Relaxed crystal structures

FeNiCuGe2 (Pmma), relaxed in r2SCAN:
{"group": "Pmma", "cell": {"a": 4.995, "b": 3.875, "c": 6.78}, "sites": [["Fe", "2a", 0, 0, 0], ["Ni", "2e", 0.25, 0, 0.3391], ["Cu", "2d", 0, 0.5, 0.5], ["Ge", "2e", 0.25, 0, 0.6882], ["Ge", "2f", 0.25, 0.5, 0.1282]]}

FeNiCuGe2 (P3m1), relaxed in r2SCAN:
{"group": "P3m1", "cell": {"a": 3.927, "c": 5.093}, "sites": [["Fe", "1a", 0, 0, 0], ["Cu", "1a", 0, 0, 0.4861], ["Ge", "1b", "1/3", "2/3", 0.2414], ["Ge", "1c", "2/3", "1/3", 0.7744], ["Ni", "1b", "1/3", "2/3", 0.7279]]}
